Relaxed structures from a DFT study of these cases:
- W on Si's site in Mo3Si (Pm-3n)
- W on Mo's site in Mo3Si (Pm-3n)

They can include metastable forms and reference structures, such as a clean host or a free molecule. Learned potentials proposed many of the starting structures, and made any amorphous part.

A periodic cell (Mo162Si53W), relaxed in r2SCAN:
216
Lattice="14.6531 0 0 0 14.6531 0 0 0 14.6531" pbc="T T T"
W 0 0 0
Si 4.901 0 0
Si 9.752 0 0
Mo 3.666 2.439 0
Mo 6.108 2.443 0
Mo 8.545 2.443 0
Mo 10.987 2.439 0
Mo 1.232 2.479 0
Mo 13.421 2.479 0
Si 0 4.901 0
Si 4.886 4.883 0
Si 9.767 4.883 0
Mo 1.225 7.327 0
Mo 3.669 7.327 0
Mo 6.107 7.327 0
Mo 8.546 7.327 0
Mo 10.984 7.327 0
Mo 13.428 7.327 0
Si 0 9.752 0
Si 4.886 9.77 0
Si 9.767 9.77 0
Mo 1.232 12.174 0
Mo 3.666 12.215 0
Mo 6.108 12.21 0
Mo 8.545 12.21 0
Mo 10.987 12.215 0
Mo 13.421 12.174 0
Mo 2.479 0 1.232
Mo 7.327 0 1.225
Mo 12.174 0 1.232
Mo 2.451 4.892 1.224
Mo 7.327 4.886 1.221
Mo 12.202 4.892 1.224
Mo 2.451 9.761 1.224
Mo 7.327 9.767 1.221
Mo 12.202 9.761 1.224
Si 2.447 2.447 2.447
Si 7.327 2.443 2.443
Si 12.206 2.447 2.447
Mo 0 3.666 2.439
Mo 4.887 3.664 2.443
Mo 9.766 3.664 2.443
Mo 0 6.108 2.443
Mo 4.887 6.105 2.444
Mo 9.766 6.105 2.444
Si 2.443 7.327 2.443
Si 7.327 7.327 2.443
Si 12.21 7.327 2.443
Mo 0 8.545 2.443
Mo 4.887 8.548 2.444
Mo 9.766 8.548 2.444
Mo 0 10.987 2.439
Mo 4.887 10.989 2.443
Mo 9.766 10.989 2.443
Si 2.447 12.206 2.447
Si 7.327 12.21 2.443
Si 12.206 12.206 2.447
Mo 0 1.232 2.479
Mo 4.892 1.224 2.451
Mo 9.761 1.224 2.451
Mo 0 13.421 2.479
Mo 4.892 13.429 2.451
Mo 9.761 13.429 2.451
Mo 2.439 0 3.666
Mo 7.327 0 3.669
Mo 12.215 0 3.666
Mo 2.443 4.887 3.664
Mo 7.327 4.885 3.663
Mo 12.21 4.887 3.664
Mo 2.443 9.766 3.664
Mo 7.327 9.768 3.663
Mo 12.21 9.766 3.664
Si 0 0 4.901
Si 4.883 0 4.886
Si 9.77 0 4.886
Mo 3.664 2.443 4.887
Mo 6.105 2.444 4.887
Mo 8.548 2.444 4.887
Mo 10.989 2.443 4.887
Mo 1.224 2.451 4.892
Mo 13.429 2.451 4.892
Si 0 4.886 4.883
Si 4.885 4.885 4.885
Si 9.768 4.885 4.885
Mo 1.221 7.327 4.886
Mo 3.663 7.327 4.885
Mo 6.106 7.327 4.885
Mo 8.547 7.327 4.885
Mo 10.99 7.327 4.885
Mo 13.432 7.327 4.886
Si 0 9.767 4.883
Si 4.885 9.768 4.885
Si 9.768 9.768 4.885
Mo 1.224 12.202 4.892
Mo 3.664 12.21 4.887
Mo 6.105 12.209 4.887
Mo 8.548 12.209 4.887
Mo 10.989 12.21 4.887
Mo 13.429 12.202 4.892
Mo 2.443 0 6.108
Mo 7.327 0 6.107
Mo 12.21 0 6.108
Mo 2.444 4.887 6.105
Mo 7.327 4.885 6.106
Mo 12.209 4.887 6.105
Mo 2.444 9.766 6.105
Mo 7.327 9.768 6.106
Mo 12.209 9.766 6.105
Mo 0 1.225 7.327
Mo 4.886 1.221 7.327
Mo 9.767 1.221 7.327
Si 2.443 2.443 7.327
Si 7.327 2.443 7.327
Si 12.21 2.443 7.327
Mo 0 3.669 7.327
Mo 4.885 3.663 7.327
Mo 9.768 3.663 7.327
Mo 0 6.107 7.327
Mo 4.885 6.106 7.327
Mo 9.768 6.106 7.327
Si 2.443 7.327 7.327
Si 7.327 7.327 7.327
Si 12.21 7.327 7.327
Mo 0 8.546 7.327
Mo 4.885 8.547 7.327
Mo 9.768 8.547 7.327
Mo 0 10.984 7.327
Mo 4.885 10.99 7.327
Mo 9.768 10.99 7.327
Si 2.443 12.21 7.327
Si 7.327 12.21 7.327
Si 12.21 12.21 7.327
Mo 0 13.428 7.327
Mo 4.886 13.432 7.327
Mo 9.767 13.432 7.327
Mo 2.443 0 8.545
Mo 7.327 0 8.546
Mo 12.21 0 8.545
Mo 2.444 4.887 8.548
Mo 7.327 4.885 8.547
Mo 12.209 4.887 8.548
Mo 2.444 9.766 8.548
Mo 7.327 9.768 8.547
Mo 12.209 9.766 8.548
Si 0 0 9.752
Si 4.883 0 9.767
Si 9.77 0 9.767
Mo 3.664 2.443 9.766
Mo 6.105 2.444 9.766
Mo 8.548 2.444 9.766
Mo 10.989 2.443 9.766
Mo 1.224 2.451 9.761
Mo 13.429 2.451 9.761
Si 0 4.886 9.77
Si 4.885 4.885 9.768
Si 9.768 4.885 9.768
Mo 1.221 7.327 9.767
Mo 3.663 7.327 9.768
Mo 6.106 7.327 9.768
Mo 8.547 7.327 9.768
Mo 10.99 7.327 9.768
Mo 13.432 7.327 9.767
Si 0 9.767 9.77
Si 4.885 9.768 9.768
Si 9.768 9.768 9.768
Mo 1.224 12.202 9.761
Mo 3.664 12.21 9.766
Mo 6.105 12.209 9.766
Mo 8.548 12.209 9.766
Mo 10.989 12.21 9.766
Mo 13.429 12.202 9.761
Mo 2.439 0 10.987
Mo 7.327 0 10.984
Mo 12.215 0 10.987
Mo 2.443 4.887 10.989
Mo 7.327 4.885 10.99
Mo 12.21 4.887 10.989
Mo 2.443 9.766 10.989
Mo 7.327 9.768 10.99
Mo 12.21 9.766 10.989
Mo 0 1.232 12.174
Mo 4.892 1.224 12.202
Mo 9.761 1.224 12.202
Si 2.447 2.447 12.206
Si 7.327 2.443 12.21
Si 12.206 2.447 12.206
Mo 0 3.666 12.215
Mo 4.887 3.664 12.21
Mo 9.766 3.664 12.21
Mo 0 6.108 12.21
Mo 4.887 6.105 12.209
Mo 9.766 6.105 12.209
Si 2.443 7.327 12.21
Si 7.327 7.327 12.21
Si 12.21 7.327 12.21
Mo 0 8.545 12.21
Mo 4.887 8.548 12.209
Mo 9.766 8.548 12.209
Mo 0 10.987 12.215
Mo 4.887 10.989 12.21
Mo 9.766 10.989 12.21
Si 2.447 12.206 12.206
Si 7.327 12.21 12.21
Si 12.206 12.206 12.206
Mo 0 13.421 12.174
Mo 4.892 13.429 12.202
Mo 9.761 13.429 12.202
Mo 2.479 0 13.421
Mo 7.327 0 13.428
Mo 12.174 0 13.421
Mo 2.451 4.892 13.429
Mo 7.327 4.886 13.432
Mo 12.202 4.892 13.429
Mo 2.451 9.761 13.429
Mo 7.327 9.767 13.432
Mo 12.202 9.761 13.429

A periodic cell (Mo161Si54W), relaxed in r2SCAN:
216
Lattice="14.6531 0 0 0 14.6531 0 0 0 14.6531" pbc="T T T"
Si 4.886 0 0
Si 9.769 0 0
Si 14.651 0 0
Mo 6.106 2.442 0
Mo 8.548 2.442 0
Mo 10.99 2.442 0
Mo 13.432 2.442 0
Si 0 4.885 0
Si 4.884 4.885 0
Si 9.769 4.884 0
Mo 1.221 7.327 0
Mo 3.663 7.327 0
Mo 6.105 7.327 0
Mo 8.548 7.327 0
Mo 10.99 7.327 0
Mo 13.432 7.327 0
Si 0 9.769 0
Si 4.884 9.769 0
Si 9.769 9.769 0
Mo 6.106 12.211 0
Mo 8.548 12.211 0
Mo 10.99 12.211 0
Mo 13.432 12.211 0
Mo 2.442 0 1.205
Mo 7.326 0 1.221
Mo 12.211 0 1.221
Mo 2.442 4.885 1.221
Mo 7.327 4.884 1.221
Mo 12.211 4.884 1.221
Mo 2.442 9.769 1.221
Mo 7.327 9.769 1.221
Mo 12.211 9.769 1.221
Mo 0.003 1.221 2.444
Mo 4.881 1.221 2.444
Mo 9.769 1.221 2.442
Si 2.442 2.438 2.44
Si 7.326 2.442 2.442
Si 12.211 2.442 2.442
Mo 0 3.664 2.443
Mo 4.884 3.664 2.443
Mo 9.769 3.663 2.442
Mo 0 6.106 2.442
Mo 4.884 6.106 2.442
Mo 9.769 6.105 2.442
Si 2.442 7.327 2.443
Si 7.326 7.327 2.442
Si 12.211 7.327 2.442
Mo 0 8.547 2.442
Mo 4.884 8.547 2.442
Mo 9.769 8.548 2.442
Mo 0 10.989 2.443
Mo 4.884 10.989 2.443
Mo 9.769 10.99 2.442
Si 2.442 12.215 2.44
Si 7.326 12.211 2.442
Si 12.211 12.211 2.442
Mo 0.003 13.432 2.444
Mo 4.881 13.432 2.444
Mo 9.769 13.432 2.442
W 2.442 0 3.663
Mo 7.324 0 3.663
Mo 12.213 0 3.663
Mo 2.442 4.882 3.663
Mo 7.327 4.885 3.663
Mo 12.211 4.885 3.663
Mo 2.442 9.771 3.663
Mo 7.327 9.769 3.663
Mo 12.211 9.769 3.663
Si 0.004 0 4.887
Si 4.88 0 4.887
Si 9.769 0 4.884
Mo 1.221 2.439 4.883
Mo 3.663 2.439 4.883
Mo 6.106 2.442 4.884
Mo 8.548 2.442 4.884
Mo 10.99 2.442 4.884
Mo 13.431 2.442 4.884
Si 0 4.884 4.884
Si 4.884 4.884 4.884
Si 9.769 4.884 4.884
Mo 1.221 7.327 4.884
Mo 3.663 7.327 4.884
Mo 6.105 7.327 4.884
Mo 8.548 7.327 4.884
Mo 10.99 7.327 4.884
Mo 13.432 7.327 4.884
Si 0 9.769 4.884
Si 4.884 9.769 4.884
Si 9.769 9.769 4.884
Mo 1.221 12.214 4.883
Mo 3.663 12.214 4.883
Mo 6.106 12.211 4.884
Mo 8.548 12.211 4.884
Mo 10.99 12.211 4.884
Mo 13.431 12.211 4.884
Mo 2.442 0 6.121
Mo 7.327 0 6.105
Mo 12.211 0 6.105
Mo 2.442 4.884 6.105
Mo 7.327 4.884 6.105
Mo 12.211 4.884 6.105
Mo 2.442 9.769 6.105
Mo 7.327 9.769 6.105
Mo 12.211 9.769 6.105
Mo 0 1.221 7.328
Mo 4.885 1.221 7.328
Mo 9.769 1.221 7.326
Si 2.442 2.444 7.327
Si 7.327 2.442 7.326
Si 12.211 2.442 7.326
Mo 0 3.663 7.326
Mo 4.884 3.663 7.326
Mo 9.769 3.663 7.327
Mo 0 6.105 7.326
Mo 4.884 6.105 7.326
Mo 9.769 6.106 7.326
Si 2.442 7.327 7.326
Si 7.326 7.327 7.326
Si 12.211 7.327 7.326
Mo 0 8.548 7.326
Mo 4.884 8.548 7.326
Mo 9.769 8.548 7.326
Mo 0 10.99 7.326
Mo 4.884 10.99 7.326
Mo 9.769 10.99 7.327
Si 2.442 12.209 7.327
Si 7.327 12.211 7.326
Si 12.211 12.211 7.326
Mo 0 13.432 7.328
Mo 4.885 13.432 7.328
Mo 9.769 13.432 7.326
Mo 7.328 0 8.548
Mo 12.21 0 8.548
Mo 2.442 4.885 8.548
Mo 7.327 4.884 8.548
Mo 12.211 4.884 8.548
Mo 2.442 9.768 8.548
Mo 7.327 9.769 8.548
Mo 12.211 9.769 8.548
Mo 2.442 0 8.555
Si 4.886 0 9.77
Si 9.769 0 9.769
Si 14.651 0 9.77
Mo 1.221 2.443 9.769
Mo 3.663 2.443 9.769
Mo 6.106 2.442 9.769
Mo 8.548 2.442 9.769
Mo 10.99 2.442 9.769
Mo 13.432 2.442 9.769
Si 0 4.884 9.769
Si 4.884 4.884 9.769
Si 9.769 4.884 9.769
Mo 1.221 7.327 9.769
Mo 3.663 7.327 9.769
Mo 6.105 7.327 9.769
Mo 8.548 7.327 9.769
Mo 10.99 7.327 9.769
Mo 13.432 7.327 9.769
Si 0 9.769 9.769
Si 4.884 9.769 9.769
Si 9.769 9.769 9.769
Mo 1.221 12.21 9.769
Mo 3.663 12.21 9.769
Mo 6.106 12.211 9.769
Mo 8.548 12.211 9.769
Mo 10.99 12.211 9.769
Mo 13.432 12.211 9.769
Mo 2.442 0 10.99
Mo 7.327 0 10.99
Mo 12.21 0 10.99
Mo 2.442 4.885 10.99
Mo 7.327 4.884 10.99
Mo 12.211 4.884 10.99
Mo 2.442 9.768 10.99
Mo 7.327 9.769 10.99
Mo 12.211 9.769 10.99
Mo -0.001 1.221 12.21
Mo 4.885 1.221 12.21
Mo 9.769 1.221 12.211
Si 2.442 2.444 12.21
Si 7.327 2.442 12.211
Si 12.211 2.442 12.211
Mo 0 3.663 12.211
Mo 4.885 3.663 12.211
Mo 9.769 3.663 12.211
Mo 0 6.105 12.211
Mo 4.884 6.105 12.211
Mo 9.769 6.106 12.211
Si 2.442 7.327 12.211
Si 7.327 7.327 12.211
Si 12.211 7.327 12.211
Mo 0 8.548 12.211
Mo 4.884 8.548 12.211
Mo 9.769 8.548 12.211
Mo 0 10.99 12.211
Mo 4.885 10.99 12.211
Mo 9.769 10.99 12.211
Si 2.442 12.209 12.21
Si 7.327 12.211 12.211
Si 12.211 12.211 12.211
Mo -0.001 13.432 12.21
Mo 4.885 13.432 12.21
Mo 9.769 13.432 12.211
Mo 2.442 0 13.424
Mo 7.327 0 13.432
Mo 12.21 0 13.432
Mo 2.442 4.885 13.432
Mo 7.327 4.884 13.432
Mo 12.211 4.884 13.432
Mo 2.442 9.768 13.432
Mo 7.327 9.769 13.432
Mo 12.211 9.769 13.432
Mo 1.221 2.442 14.652
Mo 3.664 2.442 14.652
Mo 1.221 12.211 14.652
Mo 3.664 12.211 14.652
